Relaxed structures: F-43m AgI(110) on P-4m2 CdZnTe2(100) [zincblende (110)]

1 cell of AgI(110) on 1 of CdZnTe2(100), with [1-10] along [010]; the film is strained by −2.0% and −3.8% in the plane and +3.8% along its normal. The learned potential PET-MAD placed the film on the substrate, for up to three pairs of terminations. DFT then relaxed up to 6 Å on each side of the interface, with the rest of the substrate held and the rest of the film rigid, and the same atoms of each slab alone.

The interface (8 Ag, 5 Cd, 8 I, 10 Te and 5 Zn atoms), relaxed in r2SCAN+rVV10:
36
Lattice="4.4305 0 0 0 6.3806 0 0 0 53.76" pbc="T T F"
Te 2.211 4.465 7.241
Cd 4.427 5.92 7.96
Zn 2.213 3.23 9.546
Te 4.428 1.747 9.606
Cd 0 0 11.81
Te 2.215 4.653 11.81
Te 0 1.727 14.025
Zn 2.215 3.19 14.025
Cd 0 0 16.24
Te 2.215 4.653 16.24
Te 0 1.727 18.456
Zn 2.215 3.19 18.456
Cd 0 0 20.671
Te 2.215 4.653 20.671
Te 0.005 1.721 22.886
Zn 2.22 3.181 22.874
Cd 0.015 0.019 25.125
Te 2.228 4.673 25.066
Zn 2.225 3.072 27.144
Te 0.01 1.687 27.37
I 2.228 4.553 29.465
Ag 0.011 6.345 29.459
Ag 2.255 3.043 31.837
I 0.038 1.289 31.946
I 2.249 4.428 34.295
Ag 0.035 6.162 34.296
I 0.034 1.238 36.686
Ag 2.251 2.971 36.687
I 2.249 4.428 39.077
Ag 0.035 6.162 39.078
I 0.034 1.238 41.468
Ag 2.251 2.971 41.469
I 2.254 4.516 43.797
Ag 0.04 0.007 44.004
Ag 2.234 1.998 45.038
I 0.02 1.157 46.519

The strained slab of F-43m AgI(110) alone (8 Ag and 8 I atoms), relaxed in r2SCAN+rVV10:
16
Lattice="4.4305 0 0 0 6.3806 0 0 0 30.72" pbc="T T F"
I 2.26 4.393 6.75
Ag 0.045 5.188 8.246
Ag 2.25 3.208 9.232
I 0.036 1.335 9.449
I 2.249 4.428 11.772
Ag 0.035 6.162 11.773
I 0.034 1.238 14.163
Ag 2.251 2.971 14.164
I 2.249 4.428 16.554
Ag 0.035 6.162 16.555
I 0.034 1.238 18.945
Ag 2.251 2.971 18.946
I 2.254 4.516 21.274
Ag 0.04 0.007 21.481
Ag 2.234 1.998 22.515
I 0.02 1.157 23.996

The interface (8 Ag, 5 Cd, 8 I, 10 Te and 5 Zn atoms), relaxed in r2SCAN+rVV10:
36
Lattice="4.4305 0 0 0 6.3806 0 0 0 53.76" pbc="T T F"
Te 4.429 1.645 7.111
Zn 2.212 2.778 7.9
Cd 0.002 0.088 9.455
Te 2.215 4.718 9.625
Te 0 1.727 11.78
Zn 2.215 3.19 11.78
Cd 0 0 13.995
Te 2.215 4.653 13.995
Te 0 1.727 16.21
Zn 2.215 3.19 16.21
Cd 0 0 18.426
Te 2.215 4.653 18.426
Te 0 1.727 20.641
Zn 2.215 3.19 20.641
Te 2.212 4.663 22.835
Cd 4.429 0.011 22.864
Zn 2.206 3.206 25.041
Te 4.422 1.745 25.077
Cd 4.416 6.267 27.149
Te 2.201 4.614 27.249
Ag 2.205 3.083 29.472
I 4.412 1.298 29.708
I 2.14 4.357 32.012
Ag 4.356 6.101 32.041
I 4.297 1.193 34.424
Ag 2.083 2.927 34.426
I 2.082 4.383 36.815
Ag 4.298 6.117 36.817
I 4.297 1.193 39.206
Ag 2.083 2.927 39.208
I 2.082 4.383 41.597
Ag 4.298 6.117 41.599
I 4.302 1.282 43.926
Ag 2.088 3.153 44.133
Ag 4.282 5.143 45.167
I 2.068 4.303 46.649
